Relaxed structures from a DFT study of amorphous Ni50Ta50

They can include metastable forms and reference structures, such as a clean host or a free molecule. Learned potentials proposed many of the starting structures, and made any amorphous part.

A host's cell (Ni50Ta50), relaxed in r2SCAN with forces of up to 0.19 eV/Å left:
100
Lattice="11.3612 -0.0675 0.0042 -0.0645 11.0929 -0.0138 0.0043 -0.0141 11.3351" pbc="T T T"
Ta 7.912 1.709 0.094
Ta 10.467 8.537 0.141
Ni 0.602 6.32 0.167
Ta 3.359 6.698 0.35
Ni 5.399 1.865 0.404
Ta 11.1 2.023 0.366
Ni 9.144 3.876 0.371
Ni 4.945 4.478 0.546
Ta 2.041 4.105 0.621
Ni 9.488 6.265 0.608
Ta 2.478 1.281 0.915
Ni 0.472 10.548 1.042
Ta 7.764 8.032 1.145
Ni 5.249 8.801 1.058
Ni 6.915 10.474 1.335
Ni 1.37 8.304 1.379
Ni 10.956 4.628 1.595
Ni 5.828 6.449 1.599
Ta 9.44 10.892 1.711
Ni 6.843 3.517 1.791
Ta 4.461 11.022 2.074
Ni 3.543 5.261 2.429
Ta 4.313 2.85 2.524
Ta 9.554 2.678 2.601
Ta 1.318 6.256 2.647
Ni 2.19 10.211 2.586
Ta 8.299 5.297 2.743
Ni 0.331 1.173 2.773
Ta 3.84 7.975 2.845
Ta 10.145 7.658 2.906
Ta 7.146 1.147 2.955
Ta 1.289 3.412 3.006
Ni 5.907 9.669 3.511
Ni 8.26 9.802 3.526
Ni 5.463 5.405 3.764
Ta 7.098 7.53 3.805
Ta 11.176 10.141 3.938
Ni 10.515 4.795 3.966
Ni 1.531 8.291 4.082
Ta 2.698 1.13 4.244
Ni 9.557 0.813 4.379
Ni 5.183 0.713 4.535
Ta 6.245 3.245 4.547
Ni 3.669 9.828 4.486
Ni 3.141 6.113 4.665
Ni 8.717 3.16 4.843
Ni 9.313 6.883 5.098
Ni 5.028 7.437 5.09
Ta 0.073 2.569 5.241
Ni 7.482 5.257 5.314
Ta 2.805 3.721 5.479
Ta 0.817 5.757 5.533
Ni 1.577 10.369 5.637
Ta 7.587 0.94 5.896
Ta 8.74 9.465 5.91
Ta 11.243 8.318 6.1
Ta 5.739 9.656 6.072
Ni 7.128 7.402 6.292
Ta 2.966 8.086 6.294
Ta 5.148 5.087 6.488
Ta 9.601 4.874 6.58
Ta 4.776 2.06 6.654
Ni 3.662 10.883 6.711
Ta 10.794 0.073 6.861
Ni 9.532 2.325 6.975
Ni 7.301 3.352 7.024
Ni 2.827 5.741 7.23
Ta 1.847 1.499 7.271
Ni 9.181 7.314 7.51
Ni 5.129 7.336 7.633
Ta 0.522 3.989 7.823
Ni 0.767 7.037 7.945
Ni 5.924 0.313 7.962
Ni 3.398 3.484 8.137
Ta 1.854 9.612 8.131
Ta 7.295 5.735 8.284
Ta 7.218 8.938 8.395
Ni 4.523 9.538 8.597
Ta 8.332 0.608 8.691
Ta 10.235 9.174 8.727
Ni 10.85 1.785 8.945
Ni 3.213 7.514 9.026
Ta 8.928 3.49 9.186
Ta 3.648 0.869 9.28
Ta 6.061 2.958 9.286
Ni 4.83 5.336 9.303
Ta 10.281 6.056 9.412
Ta 2.131 5.354 9.578
Ni 1.635 2.536 9.793
Ta 0.972 0.051 9.96
Ni 8.353 7.491 10.064
Ni 1.141 8.183 10.148
Ta 5.551 7.655 10.177
Ni 11.278 4.105 10.428
Ta 5.828 10.801 10.44
Ni 3.769 3.135 10.47
Ni 9.996 0.068 10.576
Ni 8.104 9.808 10.65
Ta 7.225 5.206 11.041
Ta 3.067 9.569 11.112

A host's cell (Ni50Ta50), relaxed in r2SCAN with forces of up to 0.21 eV/Å left:
100
Lattice="11.4177 0.1569 0.0795 0.1553 11.4761 -0.1221 0.0773 -0.1255 10.9351" pbc="T T T"
Ta 2.868 1.116 0.088
Ni 1.87 3.342 0.093
Ta 8.989 4.116 0.311
Ta 11.414 1.618 0.358
Ta 1.749 10.102 0.608
Ta 6.494 0.147 0.651
Ta 8.491 9.186 0.65
Ni 1.049 7.706 0.846
Ni 9.023 1.416 0.897
Ni 6.179 7.945 0.952
Ni 11.364 4.072 1.425
Ta 2.061 5.443 1.429
Ni 4.251 4.187 1.504
Ni 8.644 6.701 1.54
Ni 10.523 10.926 1.606
Ta 3.689 8.249 1.834
Ni 4.577 1.811 1.946
Ta 7.135 2.648 2.031
Ta 6.441 5.613 2.077
Ni 6.01 9.917 2.13
Ni 10.272 8.524 2.245
Ni 11.046 6.355 2.269
Ni 0.99 0.483 2.379
Ta 3.737 11.023 2.485
Ta 2.09 2.625 2.552
Ni 9.414 4.491 2.681
Ta 8.349 11.375 2.772
Ni 7.874 8.492 3.004
Ta 10.354 2.19 3.083
Ta 0.904 9.476 3.091
Ni 1.748 7.07 3.193
Ni 5.598 7.808 3.451
Ni 5.742 0.546 3.62
Ta 3.863 5.99 3.763
Ta 0.311 4.589 3.89
Ta 5.193 3.339 4.003
Ni 7.667 4.273 4.109
Ta 9.111 6.491 4.055
Ni 3.519 1.57 4.341
Ni 7.551 2 4.334
Ni 3.207 8.792 4.396
Ni 1.978 11.306 4.382
Ni 10.863 0.226 4.468
Ni 11.243 7.556 4.464
Ta 9.649 9.605 4.593
Ni 2.62 3.955 4.66
Ta 6.567 9.905 4.686
Ta 6.315 5.883 5.137
Ta 0.974 2.124 5.357
Ni 8.608 0.323 5.51
Ni 7.722 7.954 5.464
Ta 9.373 3.116 5.574
Ta 4.085 10.823 5.563
Ta 1.823 6.962 5.867
Ni 10.939 5.429 6.141
Ta 0.881 9.56 6.055
Ni 4.008 5.128 6.178
Ta 4.785 7.729 6.226
Ta 6.185 0.979 6.288
Ni 6.792 3.503 6.259
Ni 8.45 5.517 6.409
Ta 3.789 2.608 6.617
Ta 10.093 7.66 6.718
Ni 1.992 0.221 6.879
Ta 10.559 0.631 7.117
Ta 1.686 4.571 7.232
Ta 8.223 10.223 7.258
Ni 10.883 3.422 7.428
Ni 5.705 9.94 7.414
Ni 8.252 1.523 7.635
Ta 7.315 7.528 7.756
Ta 3.189 9.127 7.782
Ta 5.701 5.263 8.07
Ni 3.316 6.445 8.14
Ni 10.672 9.832 8.054
Ni 5.91 2.563 8.345
Ta 4.088 0.525 8.445
Ta 1.494 2.034 8.466
Ta 8.303 3.936 8.457
Ni 9.857 5.874 8.521
Ta 0.82 7.656 8.562
Ni 6.599 0.159 8.938
Ni 5.182 7.886 8.977
Ta 1.357 10.782 9.013
Ni 9.252 8.283 9.153
Ni 10.099 2.098 9.326
Ta 3.606 3.713 9.351
Ni 7.043 9.375 9.679
Ta 11.503 4.326 9.755
Ta 9.351 11.185 9.753
Ni 1.894 5.765 9.958
Ni 7.702 1.947 10.056
Ni 2.881 8.065 10.106
Ta 7.487 6.356 10.204
Ta 4.576 9.943 10.448
Ni 5.218 1.675 10.465
Ni 11.038 9.335 10.523
Ta 6.234 3.927 10.579
Ta 4.523 6.197 10.69
Ta 10.483 6.764 10.795

A host's cell (Ni50Ta50), relaxed in r2SCAN with forces of up to 0.20 eV/Å left:
100
Lattice="11.3587 0.1628 0.0376 0.1632 11.0991 -0.0544 0.038 -0.0547 11.3577" pbc="T T T"
Ta 8.318 3.761 0.743
Ni 3.08 8.065 0.686
Ni 5.139 3.533 0.843
Ta 5.572 8.327 0.831
Ni 5.639 10.857 0.77
Ta 1.341 10.141 0.869
Ta 8.297 10.137 1.138
Ta 4.163 5.687 1.325
Ta 10.815 5.706 1.329
Ta 3.452 1.265 1.371
Ni 0.969 7.625 1.501
Ta 8.173 6.858 1.629
Ni 0.697 1.37 1.783
Ta 1.75 3.57 1.829
Ni 8.722 1.471 2.043
Ni 10.412 3.212 2.018
Ta 6.354 1.712 2.06
Ni 10.179 8.636 2.103
Ni 10.597 10.878 2.143
Ni 3.711 9.989 2.159
Ni 6.441 4.837 2.65
Ni 1.722 5.755 2.786
Ni 6.035 9.841 2.93
Ni 9.114 5.004 3.027
Ni 3.229 7.665 2.999
Ta 4.4 3.177 3.428
Ta 5.733 7.309 3.43
Ni 8.093 8.678 3.383
Ta 1.116 9.238 3.487
Ta 2.204 0.971 3.816
Ta 10.524 7.003 3.841
Ni 4.728 0.641 3.852
Ni 4.022 5.516 3.918
Ta 7.904 11.143 4.001
Ta 10.604 1.348 4.115
Ta 8.32 3.021 4.056
Ta 11.298 4.154 4.154
Ni 7.806 6.425 4.274
Ni 10.092 10.015 4.415
Ni 2.29 3.84 4.486
Ta 3.872 9.447 4.608
Ni 6.231 2.245 4.991
Ta 1.915 6.561 5.117
Ni 6.322 8.953 5.299
Ta 6.126 4.957 5.471
Ni 0.148 8.375 5.591
Ni 3.849 2.106 5.673
Ni 4.366 7.122 5.745
Ta 8.825 8.342 5.736
Ni 1.282 2.042 5.942
Ta 9.188 5.37 6.012
Ta 0.852 10.734 5.977
Ni 10.243 2.869 6.221
Ta 5.721 0.114 6.268
Ni 3.301 11.068 6.349
Ta 3.586 4.465 6.526
Ni 2.418 8.656 6.531
Ta 8.561 0.978 6.594
Ni 7.877 3.376 6.663
Ni 6.928 7.045 6.676
Ta 0.922 4.337 6.855
Ni 11.06 6.667 6.891
Ni 9.995 10.066 6.965
Ni 7.422 9.477 7.547
Ta 5.605 2.69 7.637
Ta 4.761 8.726 7.645
Ni 5.019 6.089 7.865
Ta 2.83 2.024 8.118
Ta 2.498 6.65 8.158
Ta 0.252 8.656 8.173
Ta 11.181 1.545 8.36
Ta 10.062 4.523 8.446
Ta 7.284 5.012 8.404
Ni 2.259 10.374 8.377
Ni 4.441 0.084 8.48
Ta 8.991 7.416 8.509
Ni 6.839 0.667 8.559
Ni 6.515 7.506 9.05
Ni 1.658 4.103 9.082
Ta 8.61 2.364 9.248
Ta 9.22 10.412 9.341
Ni 0.139 6.222 9.364
Ta 4.284 4.525 9.586
Ni 4.194 7.222 10.019
Ta 6.458 9.87 9.975
Ni 0.432 10.292 9.978
Ni 1.769 8.203 10.072
Ni 6.61 3.346 10.264
Ta 4.902 1.609 10.382
Ta 1.729 1.203 10.502
Ta 3.689 9.927 10.537
Ni 9.276 5.863 10.635
Ta 11.236 3.632 10.803
Ni 8.039 8.099 10.802
Ta 6.511 5.807 11.039
Ta 10.565 8.244 11.043
Ni 7.464 0.99 11.118
Ni 2.842 3.311 11.058
Ta 1.918 5.867 11.079
Ta 10.189 1.051 11.368

A host's cell (Ni50Ta50), relaxed in r2SCAN with forces of up to 0.17 eV/Å left:
100
Lattice="11.18 0.1516 -0.1369 0.1509 11.1261 -0.0573 -0.1336 -0.0584 11.5187" pbc="T T T"
Ta 3.348 2.693 -0.046
Ta 3.54 5.631 0.047
Ta 5.492 0.712 0.065
Ta 2.255 10.845 0.14
Ni 9.417 2.325 0.206
Ni 5.547 3.67 0.304
Ta 8.61 10.768 0.456
Ni 8.253 4.559 0.934
Ni 7.284 2.136 1.037
Ni 0.565 1.959 1.155
Ta 1.248 4.263 1.161
Ta 10.269 6.128 1.227
Ta 4.822 7.779 1.289
Ta 11.063 9.28 1.349
Ta 8.086 7.731 1.374
Ni 4.086 10.887 1.865
Ta 1.721 6.881 1.96
Ta 6.378 9.926 1.982
Ta 6.049 5.325 2.136
Ni 2.946 1.841 2.273
Ni 10.202 3.685 2.288
Ni 2.589 9.103 2.297
Ni 1.075 0.026 2.458
Ta 9.709 1.179 2.457
Ta 5.343 2.424 2.706
Ta 3.376 4.468 2.856
Ni 7.278 0.763 3.042
Ni 8.807 9.796 2.997
Ni 7.733 3.165 3.299
Ta 10.168 7.724 3.543
Ta 8.625 5.401 3.554
Ta 1.098 2.296 3.732
Ta 6.739 7.517 3.687
Ni 4.65 9.193 3.699
Ni 4.82 0.469 4.043
Ta 0.615 5.225 3.983
Ta 3.648 6.954 4.15
Ni 1.397 8.231 4.332
Ta 10.991 10.565 4.293
Ta 2.68 10.73 4.424
Ni 6.781 10.136 4.478
Ta 5.721 4.692 4.741
Ta 9.95 3.123 4.872
Ni 8.601 0.133 5.062
Ta 6.671 1.754 5.413
Ta 3.615 2.321 5.392
Ni 3.193 4.854 5.47
Ni 5.641 8.012 5.668
Ta 8.286 8.723 5.739
Ni 7.853 3.926 5.838
Ni 10.766 8.342 5.867
Ni 3.359 8.66 5.943
Ta 9.911 5.986 6.002
Ta 5.115 10.357 6.227
Ta 0.872 1.206 6.39
Ta 1.023 3.987 6.42
Ni 7.351 6.321 6.353
Ni 1.327 9.676 6.542
Ta 1.636 6.884 6.611
Ni 9.217 1.774 6.749
Ta 4.56 6.429 7.078
Ta 10.118 10.44 7.056
Ni 2.935 0.065 7.313
Ta 5.548 3.815 7.403
Ni 5.057 1.309 7.504
Ta 7.5 10.604 7.831
Ni 2.883 4.763 7.856
Ni 6.449 8.273 7.905
Ni 7.262 2.143 7.993
Ta 8.915 4.366 7.996
Ni 0.055 2.833 8.345
Ta 2.757 2.385 8.381
Ni 0.017 5.489 8.445
Ta 8.893 7.661 8.443
Ni 0.263 8.115 8.375
Ni 6.755 5.844 8.662
Ta 2.789 9.123 8.786
Ni 5.258 10.288 8.965
Ta 0.885 11.011 8.969
Ni 2.469 6.583 9.165
Ta 9.515 1.53 9.27
Ni 9.455 10.101 9.511
Ni 5.163 2.218 9.645
Ni 4.663 4.648 9.618
Ta 4.713 7.596 9.745
Ni 3.315 0.471 9.798
Ni 7.217 0.75 10.007
Ni 1.767 4.273 9.95
Ta 7.385 3.422 10.21
Ni 8.855 5.902 10.259
Ni 1.096 1.914 10.365
Ta 10.465 3.995 10.514
Ta 6.905 9.106 10.576
Ni 0.415 9.153 10.57
Ta 0.488 6.608 10.675
Ta 6.459 6.016 11.047
Ni 9.424 8.182 10.959
Ni 4.328 9.628 11.198
Ni 10.648 0.315 11.321
Ni 2.456 8.073 11.357
